Relaxed point defects in Ti8CN2 (C2/m)

Each is one defect in a periodic cell, named by the atoms that it adds and removes. Nearby atoms may have rearranged, and its site needn't be the most stable one. Unless it was free, the lattice is the bulk crystal's, which may come from another functional.

Zr in place of one N atom (C6N11Ti48Zr, net moment 1.1 μB), relaxed in r2SCAN:
66
Lattice="9.4513 0 0.0107 -4.6072 -3.5154 -9.0365 0.1185 7.0308 -9.0312" pbc="T T T"
Ti -0.736 3.523 -17.126
N 1.35 3.519 -17.068
Ti 3.379 3.527 -16.908
Ti -3.156 3.544 -14.901
Ti 1.588 3.525 -14.916
Ti -0.847 1.255 -14.804
Ti 3.892 2.046 -14.613
Zr -0.634 3.535 -14.174
C 4.848 3.513 -13.487
Ti 1.086 1.504 -12.505
Ti 5.965 2.069 -12.487
N 1.06 3.512 -12.459
Ti 5.959 4.953 -12.484
Ti 1.088 5.522 -12.52
N -3.516 0.021 -12.416
Ti -1.507 -0.009 -12.355
Ti 3.87 0.01 -12.415
Ti 3.15 3.512 -12.354
Ti -0.986 3.503 -11.861
Ti 1.796 0.034 -10.237
N 3.805 0.013 -10.185
Ti 5.877 0.034 -10.159
Ti 3.879 -2.028 -10.137
Ti -0.885 -1.471 -10.138
Ti -0.903 1.445 -10.054
Ti 3.834 2.051 -10.133
Ti 1.17 3.494 -10.075
Ti 6.465 3.515 -10.125
Ti 3.818 4.968 -10.119
Ti -0.857 5.58 -10.058
N -0.939 3.515 -9.899
C 0.123 -0.024 -9.044
C 4.796 3.522 -9.016
Ti -3.535 -1.996 -8.02
Ti 1.149 -1.477 -7.985
Ti 1.2 5.53 -7.975
Ti 3.792 0.002 -7.927
N 5.846 0.031 -7.902
Ti -1.595 0.121 -7.881
Ti 1.078 1.431 -7.914
Ti 5.771 2.056 -7.903
Ti 3.124 3.369 -7.85
N 1.127 3.48 -7.853
Ti 5.813 5.005 -7.93
Ti -0.922 3.515 -7.845
Ti -0.926 -1.241 -5.825
Ti 1.755 0.047 -5.704
Ti 5.822 0.01 -5.653
Ti 6.467 3.478 -5.685
Ti 3.777 -2.039 -5.589
N 3.762 -0.02 -5.645
Ti -0.963 1.504 -5.58
Ti 3.778 2.006 -5.58
Ti 1.095 3.489 -5.639
N 8.477 3.536 -5.615
C 0.061 0.034 -4.528
C 4.78 3.483 -4.507
Ti 3.772 -0.009 -3.392
N 5.832 -0.025 -3.386
Ti 1.047 1.483 -3.424
Ti 5.787 2.034 -3.419
Ti 7.84 -0.017 -3.321
Ti 1.703 -0.026 -1.254
N 3.716 -0.011 -1.211
Ti 5.791 -0.022 -1.145
C 0.084 0.014 -0.021

Fe in place of one Ti atom (C6FeN12Ti47, net moment 2.4 μB), relaxed in r2SCAN:
66
Lattice="9.4513 0 0.0107 -4.6072 -3.5154 -9.0365 0.1185 7.0308 -9.0312" pbc="T T T"
C -4.47 3.515 -18.014
Ti -0.819 3.51 -16.922
N 1.232 3.514 -16.92
Ti 3.238 3.511 -16.884
Ti 3.949 2.043 -14.673
Fe -2.872 3.513 -14.741
N -0.927 3.516 -14.67
Ti 1.187 3.513 -14.672
Ti -0.878 1.491 -14.622
C 0.163 0.017 -13.553
C 4.999 3.514 -13.611
Ti 1.163 1.478 -12.458
Ti 5.971 2.033 -12.517
Ti 5.968 4.998 -12.521
N -3.521 -0.015 -12.413
Ti -1.509 -0.035 -12.355
Ti 3.875 0.003 -12.427
Ti -0.839 3.519 -12.412
N 1.241 3.518 -12.429
Ti 3.278 3.519 -12.422
Ti 1.162 5.556 -12.446
Ti 1.809 -0.017 -10.211
N 3.82 -0.007 -10.157
Ti 5.884 -0.008 -10.152
N -0.904 3.528 -10.159
Ti 1.172 3.524 -10.168
Ti 6.535 3.534 -10.236
Ti 3.872 -2.053 -10.096
Ti -0.879 -1.471 -10.108
Ti -0.875 1.475 -10.128
Ti 3.85 2.044 -10.137
Ti 3.85 4.979 -10.13
Ti -0.849 5.571 -10.115
C 0.118 0.005 -9.033
C 4.847 3.511 -9.05
Ti 5.83 2.042 -7.952
Ti 1.081 -1.469 -7.927
Ti -1.574 0.019 -7.854
Ti 3.803 0.004 -7.893
N 5.87 -0.014 -7.891
Ti 1.104 1.476 -7.946
Ti -0.918 3.517 -7.904
N 1.148 3.53 -7.898
Ti 3.155 3.5 -7.863
Ti 5.806 4.982 -7.935
Ti 5.853 -2.071 -7.815
Ti 1.127 5.586 -7.823
Ti 1.732 -0.007 -5.693
Ti 6.458 3.524 -5.7
Ti 3.83 -2.044 -5.643
Ti -0.997 -1.491 -5.586
N 3.743 0.002 -5.644
Ti 5.819 0.062 -5.626
Ti -0.938 1.466 -5.603
Ti 3.788 2.051 -5.603
Ti 1.094 3.456 -5.632
N 8.469 3.514 -5.64
C 0.042 -0.016 -4.514
Ti 3.754 -0.006 -3.396
N 5.81 0.012 -3.368
Ti 1.035 1.455 -3.411
Ti 5.76 2.057 -3.423
Ti 7.824 0.032 -3.301
Ti 1.691 -0.001 -1.145
N 3.696 -0.006 -1.127
Ti 5.758 -0.002 -1.124

Fe in place of one C atom (C5FeN12Ti48), relaxed in r2SCAN:
66
Lattice="9.4513 0 0.0107 -4.6072 -3.5154 -9.0365 0.1185 7.0308 -9.0312" pbc="T T T"
Ti -0.834 3.439 -16.957
N 1.143 3.49 -16.959
Ti 3.037 3.066 -16.935
Ti -2.868 3.511 -14.796
Ti 3.955 2.041 -14.674
N -0.868 3.514 -14.685
Ti 1.177 3.491 -14.654
Ti -0.84 1.454 -14.643
C 4.907 3.546 -13.576
Ti 1.171 1.463 -12.456
Ti 5.902 2.053 -12.487
Ti 5.904 4.986 -12.484
N -3.504 -0.004 -12.426
Ti -1.497 -0.001 -12.376
Ti 3.88 -0.001 -12.422
Ti -0.869 3.509 -12.433
N 1.203 3.509 -12.436
Ti 3.216 3.503 -12.413
Ti 1.169 5.555 -12.421
Ti 1.833 -0.026 -10.229
N 3.856 -0.03 -10.165
Ti 5.922 0.064 -10.192
Ti -0.828 1.473 -10.155
Ti 3.839 2.024 -10.16
N -0.904 3.518 -10.191
Ti 1.174 3.502 -10.189
Ti 6.532 3.54 -10.214
Ti 3.809 4.971 -10.17
Ti -0.841 5.537 -10.155
Ti 3.845 -2.048 -10.081
Ti -0.888 -1.469 -10.11
C 4.793 3.496 -9.092
C 0.163 -0.021 -9.045
Ti -3.169 -1.82 -7.991
Ti 1.149 -1.513 -7.952
Ti 1.153 1.443 -7.961
Ti 1.154 5.514 -7.979
Fe 4.622 -2.948 -7.915
Ti 3.875 -0.02 -7.912
N 5.94 0.138 -7.899
Ti 5.807 2.105 -7.942
Ti -0.914 3.478 -7.924
N 1.135 3.474 -7.908
Ti 3.136 3.473 -7.867
Ti 5.68 4.919 -7.937
Ti -1.481 0.219 -7.838
Ti 3.794 -2.07 -5.7
Ti 1.762 0.003 -5.696
N 3.789 -0.022 -5.668
Ti 6.488 3.548 -5.705
Ti -0.927 -1.461 -5.63
Ti 5.865 0.041 -5.611
Ti -0.903 1.486 -5.56
Ti 3.812 2.04 -5.611
Ti 1.122 3.509 -5.641
N 8.506 3.523 -5.64
C 0.078 -0.017 -4.505
C 4.797 3.517 -4.522
Ti 3.739 -0.009 -3.402
N 5.814 -0.002 -3.383
Ti 1.06 1.454 -3.385
Ti 5.781 2.045 -3.43
Ti 7.836 -0.01 -3.306
N 3.665 -0.009 -1.163
Ti 5.71 -0.036 -1.179
Ti 1.668 -0.012 -1.143

Fe in place of one N atom (C6FeN11Ti48), relaxed in r2SCAN:
66
Lattice="9.4513 0 0.0107 -4.6072 -3.5154 -9.0365 0.1185 7.0308 -9.0312" pbc="T T T"
Ti -0.825 3.515 -17.183
N 1.3 3.519 -16.993
Ti 3.307 3.517 -16.883
Fe -0.672 3.518 -14.785
Ti -2.897 3.517 -14.737
Ti -0.89 1.325 -14.634
Ti 3.956 2.052 -14.612
Ti 1.539 3.516 -14.626
C 4.941 3.517 -13.501
Ti 1.133 1.49 -12.475
Ti 1.125 5.532 -12.497
Ti -1.52 -0.057 -12.351
N -3.528 -0.005 -12.4
Ti 3.866 0.005 -12.4
Ti 5.913 2.031 -12.414
Ti 5.926 5.003 -12.427
Ti -0.876 3.518 -12.306
N 1.233 3.511 -12.331
Ti 3.24 3.516 -12.333
Ti 1.794 0.003 -10.202
Ti 6.522 3.533 -10.177
Ti 3.86 -2.034 -10.102
Ti -0.891 -1.463 -10.133
N 3.805 0.003 -10.149
Ti 5.877 0.016 -10.149
Ti -0.88 1.471 -10.127
Ti 3.862 2.041 -10.118
N -0.916 3.521 -10.117
Ti 1.157 3.504 -10.145
Ti 3.856 4.974 -10.129
Ti -0.861 5.568 -10.116
C 0.105 -0.013 -9.036
C 4.833 3.531 -9.016
Ti -3.578 -2.025 -7.975
Ti 1.147 5.547 -7.964
Ti 1.041 -1.498 -7.899
Ti 3.807 -0.002 -7.897
N 5.857 0.019 -7.894
Ti -1.591 0.105 -7.87
Ti 1.076 1.451 -7.933
Ti 5.802 2.064 -7.92
Ti 3.134 3.412 -7.862
Ti -0.917 3.526 -7.897
N 1.132 3.499 -7.895
Ti 5.762 5.02 -7.882
Ti 1.748 0.036 -5.697
Ti 6.473 3.489 -5.685
Ti 3.839 -2.049 -5.585
Ti -1.009 -1.319 -5.61
N 3.756 -0.013 -5.64
Ti 5.833 0.032 -5.629
Ti -0.947 1.499 -5.599
Ti 3.785 2.024 -5.593
Ti 1.102 3.488 -5.632
N 8.479 3.534 -5.63
C 0.063 0.033 -4.502
C 4.791 3.489 -4.488
Ti 3.765 -0.003 -3.389
N 5.819 0.014 -3.372
Ti 1.039 1.473 -3.414
Ti 5.781 2.058 -3.401
Ti 7.827 0.064 -3.297
Ti 1.675 -0.015 -1.23
N 3.698 -0.003 -1.226
Ti 5.776 0.002 -1.142
C 0.029 0.003 -0.003

Li in place of one Ti atom (C6LiN12Ti47), relaxed in r2SCAN:
66
Lattice="9.4513 0 0.0107 -4.6072 -3.5154 -9.0365 0.1185 7.0308 -9.0312" pbc="T T T"
Ti -0.741 3.503 -16.943
N 1.279 3.509 -16.926
Ti 3.277 3.465 -16.872
Ti -2.875 3.499 -14.748
N -0.858 3.518 -14.701
Ti 1.222 3.502 -14.654
Ti -0.809 1.468 -14.637
Ti 3.903 2.037 -14.625
C 4.895 3.511 -13.556
Ti 5.893 2.048 -12.464
Ti 5.898 4.984 -12.487
N -3.523 -0.006 -12.414
Ti -1.512 0.004 -12.367
Ti 3.865 0.002 -12.409
Ti 1.165 1.468 -12.441
Ti -0.862 3.514 -12.432
N 1.206 3.516 -12.397
Ti 3.219 3.513 -12.351
Ti 1.171 5.567 -12.444
Ti -0.805 -1.464 -10.163
Ti 1.817 0.013 -10.195
Ti 5.886 0.002 -10.158
N -0.916 3.525 -10.168
Ti 6.525 3.524 -10.217
Ti 3.83 -2.07 -10.137
N 3.835 -0.021 -10.136
Ti -0.882 1.471 -10.104
Ti 3.849 2.048 -10.114
Ti 1.152 3.529 -10.145
Ti 3.848 4.999 -10.108
Ti -0.881 5.562 -10.139
C 4.851 -3.452 -9
C 0.114 0.008 -9.019
C 4.839 3.513 -9.031
Ti 1.066 5.579 -7.954
Li 5.826 -1.976 -7.922
Ti 1.124 -1.47 -7.938
Ti -1.616 -0.127 -7.876
Ti 3.814 0.039 -7.899
N 5.843 0.001 -7.915
Ti 1.103 1.474 -7.923
Ti 5.854 2.054 -7.943
Ti -0.927 3.541 -7.907
N 1.142 3.526 -7.894
Ti 5.835 4.974 -7.937
Ti 3.152 3.527 -7.843
Ti 1.76 0.009 -5.691
N 3.772 -0.01 -5.666
Ti 5.826 -0.003 -5.651
Ti 6.472 3.514 -5.686
Ti 3.744 -2.059 -5.577
Ti -0.904 -1.478 -5.599
Ti -0.931 1.453 -5.638
Ti 3.789 2.05 -5.592
Ti 1.096 3.524 -5.639
N 8.48 3.499 -5.636
C 0.068 0.01 -4.516
C 4.788 3.512 -4.506
Ti 3.741 -0.006 -3.383
N 5.808 -0.006 -3.393
Ti 1.053 1.463 -3.39
Ti 5.784 2.043 -3.414
Ti 7.818 -0.01 -3.342
Ti 1.687 0.034 -1.142
N 3.706 0.019 -1.114
Ti 5.781 -0.017 -1.133

Li in place of one C atom (C5LiN12Ti48, net moment 1.1 μB), relaxed in r2SCAN:
66
Lattice="9.4513 0 0.0107 -4.6072 -3.5154 -9.0365 0.1185 7.0308 -9.0312" pbc="T T T"
Ti 3.059 3.315 -16.953
Ti -0.851 3.377 -16.951
N 1.156 3.486 -16.961
Ti -2.858 3.478 -14.771
Ti 3.913 2.044 -14.704
N -0.855 3.489 -14.671
Ti 1.198 3.479 -14.665
Ti -0.821 1.437 -14.643
C 4.897 3.517 -13.59
Ti 1.173 1.452 -12.462
Ti 5.881 2.037 -12.487
Ti 5.886 4.97 -12.49
N -3.515 -0.011 -12.428
Ti -1.509 -0.004 -12.378
Ti 3.864 -0.012 -12.429
Ti -0.871 3.5 -12.433
N 1.202 3.502 -12.432
Ti 3.212 3.489 -12.402
Ti 1.164 5.549 -12.418
Ti 1.823 -0.05 -10.226
N 3.837 -0.045 -10.161
Ti 5.897 0.028 -10.179
Ti -0.824 1.476 -10.177
N -0.919 3.515 -10.195
Ti 1.166 3.495 -10.19
Ti 6.515 3.496 -10.23
Ti 3.801 4.972 -10.169
Ti 3.843 -2.064 -10.142
Ti -0.895 -1.473 -10.101
Ti 3.824 2.014 -10.146
Ti -0.882 5.527 -10.124
C 0.151 0.009 -9.053
C 4.792 3.513 -9.092
Ti -2.842 -1.665 -7.964
Ti 1.172 1.461 -7.974
Ti 5.762 4.937 -7.957
Ti 1.147 5.465 -7.999
Li 4.886 -2.88 -7.851
Ti 1.051 -1.49 -7.935
Ti 3.866 -0.058 -7.912
N 5.91 0.153 -7.893
Ti 5.771 2.115 -7.943
Ti -0.931 3.464 -7.931
N 1.138 3.487 -7.912
Ti 3.15 3.504 -7.856
Ti -1.468 0.341 -7.833
Ti 1.737 -0.01 -5.707
N 3.762 -0.027 -5.673
Ti 6.475 3.488 -5.709
N 8.491 3.522 -5.651
Ti 3.741 -2.072 -5.637
Ti -0.942 -1.489 -5.624
Ti 5.839 0.013 -5.633
Ti 3.784 2.026 -5.603
Ti 1.108 3.5 -5.646
Ti -0.89 1.485 -5.55
C 0.065 -0.034 -4.505
C 4.791 3.496 -4.518
Ti 3.722 -0.023 -3.405
N 5.799 -0.015 -3.388
Ti 1.046 1.453 -3.391
Ti 5.776 2.031 -3.428
Ti 7.818 -0.027 -3.311
N 3.665 -0.013 -1.173
Ti 5.713 -0.034 -1.173
Ti 1.663 0.024 -1.143

Li in place of one N atom (C6LiN11Ti48), relaxed in r2SCAN:
66
Lattice="9.4513 0 0.0107 -4.6072 -3.5154 -9.0365 0.1185 7.0308 -9.0312" pbc="T T T"
Ti -0.789 3.569 -17.091
N 1.286 3.557 -16.967
Ti 3.296 3.558 -16.898
Ti -0.718 1.469 -15.021
Ti 3.939 2.087 -14.672
Ti -2.776 3.501 -14.701
Ti 1.216 3.519 -14.705
C 0.093 0.146 -13.563
C 4.934 3.546 -13.578
Li -1.343 1.726 -12.908
Ti 1.171 1.526 -12.47
Ti 5.905 5.009 -12.478
Ti 1.193 5.606 -12.509
N -3.512 -0.011 -12.435
Ti 3.852 0.023 -12.444
Ti 5.789 2.044 -12.42
Ti 3.218 3.539 -12.406
N 1.216 3.57 -12.424
Ti -1.506 -0.408 -12.332
Ti -0.81 3.834 -12.239
Ti 1.811 0.015 -10.231
N 3.819 0.02 -10.172
Ti 5.89 0.001 -10.169
Ti -0.869 1.494 -10.165
Ti 3.869 2.062 -10.161
Ti 1.193 3.559 -10.16
Ti 6.547 3.555 -10.224
Ti 3.858 -2.017 -10.124
Ti -0.838 -1.461 -10.101
N -0.882 3.563 -10.121
Ti 3.865 5.006 -10.149
Ti -0.842 5.629 -10.094
C 0.129 0.038 -9.056
C 4.866 3.53 -9.072
C -4.56 -3.465 -9.032
Ti 1.096 1.499 -7.964
Ti 5.858 5.032 -7.974
Ti 1.178 5.587 -7.952
Ti 5.874 -2.017 -7.915
Ti 1.113 -1.444 -7.948
Ti -1.558 0.049 -7.866
Ti 3.823 0.041 -7.916
N 5.885 0.028 -7.914
Ti 5.846 2.08 -7.95
Ti 3.156 3.428 -7.913
N 1.15 3.543 -7.919
Ti -0.905 3.551 -7.926
Ti -0.928 -1.449 -5.666
N 3.772 0.037 -5.672
Ti 1.758 0.119 -5.714
Ti 5.842 0.051 -5.661
Ti 1.108 3.542 -5.656
Ti 6.477 3.579 -5.704
N 8.488 3.555 -5.668
Ti 3.801 -2.005 -5.626
Ti -0.952 1.509 -5.632
Ti 3.843 2.077 -5.648
C 0.034 -0.003 -4.577
Ti 5.788 2.094 -3.482
N 5.827 0.035 -3.402
Ti 3.765 0.072 -3.412
Ti 0.944 1.46 -3.444
Ti 7.831 -0.01 -3.337
N 3.718 0.012 -1.196
Ti 1.696 0.083 -1.229
Ti 5.79 0.04 -1.143
